Relaxed crystal structures

In2TiO5 (Cmcm), relaxed in HSE06:
{"group": "Cmcm", "cell": {"a": 3.884, "b": 10.591, "c": 10.304}, "sites": [["In", "8f", 0, 0.1408, 0.0681], ["Ti", "4c", 0, 0.8297, 0.25], ["O", "4c", 0, 0.273, 0.25], ["O", "8f", 0, 0.05, 0.6222], ["O", "8f", 0, 0.2969, 0.59]]}

Zn2TeO5 (Cmcm), relaxed in HSE06:
{"group": "Cmcm", "cell": {"a": 3.785, "b": 10.419, "c": 10.032}, "sites": [["Zn", "8f", 0, 0.1291, 0.0696], ["Te", "4c", 0, 0.8172, 0.25], ["O", "4c", 0, 0.286, 0.25], ["O", "8f", 0, 0.0581, 0.6162], ["O", "8f", 0, 0.3093, 0.6093]]}

Cd2TeO5 (Cmcm), relaxed in HSE06:
{"group": "Cmcm", "cell": {"a": 3.891, "b": 11.316, "c": 10.509}, "sites": [["Cd", "8f", 0, 0.1363, 0.0716], ["Te", "4c", 0, 0.8332, 0.25], ["O", "4c", 0, 0.3095, 0.25], ["O", "8f", 0, 0.053, 0.621], ["O", "8f", 0, 0.2856, 0.6177]]}

In2SnO5 (C2/c), relaxed in HSE06:
{"group": "C2/c", "cell": {"a": 10.947, "b": 5.407, "c": 7.433, "beta": 111.52}, "sites": [["In", "8f", 0.1366, 0.4969, 0.2337], ["Sn", "4a", 0, 0, 0], ["O", "4e", 0, 0.809, 0.25], ["O", "8f", 0.0784, 0.3299, 0.452], ["O", "8f", 0.179, 0.1489, 0.1456]]}
